Relaxed surfaces of ScZrN2 (P4/mmm)

Miller indices refer to the conventional cell with roughly a = 3.2 Å, c = 4.5 Å. A slab's termination, or an adsorbate's site, needn't be the most stable one. Unless it was free, the lattice is the bulk crystal's, which may come from another functional.

A (110) slab with OH added as an adsorbate (HN16OSc8Zr8), relaxed in r2SCAN with the first 16 atoms held:
34
Lattice="4.5316 4.5433 0 -4.5316 4.5433 0 0 0 21.8149" pbc="T T F"
N -2.266 2.272 6.25
N 2.266 2.272 6.25
N 0 0 6.272
Sc 0 2.272 6.338
N 0 4.543 6.272
Sc 0 6.815 6.338
Zr -2.266 4.543 6.358
Zr 2.266 4.543 6.358
N 0 2.272 8.49
N -2.266 4.543 8.455
N 2.266 4.543 8.455
N 0 6.815 8.49
Sc 0 0 8.55
Zr -2.266 2.272 8.57
Zr 2.266 2.272 8.57
Sc 0 4.543 8.55
N 0 0 10.827
Sc 0.025 2.272 10.792
N 0 4.543 10.827
Zr 2.266 4.516 10.762
Zr -2.266 4.571 10.761
Sc -0.025 6.815 10.791
N -2.266 2.272 10.859
N 2.266 2.272 10.881
Zr -2.265 2.272 12.949
Sc 0 0 12.985
N -0.02 2.271 13.013
N -2.265 4.527 13.031
Sc 0 4.543 12.985
N 2.266 4.559 13.031
N 0.021 6.815 13.013
Zr -2.264 6.815 13.267
O -2.262 6.815 15.241
H 2.176 2.285 16.188

A (110) slab with OH added as an adsorbate (HN16OSc8Zr8), relaxed in r2SCAN with the first 16 atoms held:
34
Lattice="4.5316 4.5433 0 -4.5316 4.5433 0 0 0 21.8149" pbc="T T F"
N -2.266 2.272 6.25
N 2.266 2.272 6.25
N 0 0 6.272
Sc 0 2.272 6.338
N 0 4.543 6.272
Sc 0 6.815 6.338
Zr -2.266 4.543 6.358
Zr 2.266 4.543 6.358
N 0 2.272 8.49
N -2.266 4.543 8.455
N 2.266 4.543 8.455
N 0 6.815 8.49
Sc 0 0 8.55
Zr -2.266 2.272 8.57
Zr 2.266 2.272 8.57
Sc 0 4.543 8.55
N 0 0 10.78
Sc 0 2.249 10.796
Zr -2.29 4.543 10.767
N 0 4.544 10.81
Zr 2.291 4.543 10.768
Sc 0 6.838 10.796
N -2.266 2.272 10.873
N 2.266 2.272 10.873
Zr -2.266 2.272 12.975
N 0 2.303 13.019
Zr 2.265 2.271 12.975
N -2.244 4.544 13.027
Sc 0 4.544 12.978
N 2.244 4.543 13.028
N 0 6.785 13.02
Sc 4.53 4.544 13.372
O -4.517 4.545 15.278
H 4.348 4.517 16.209
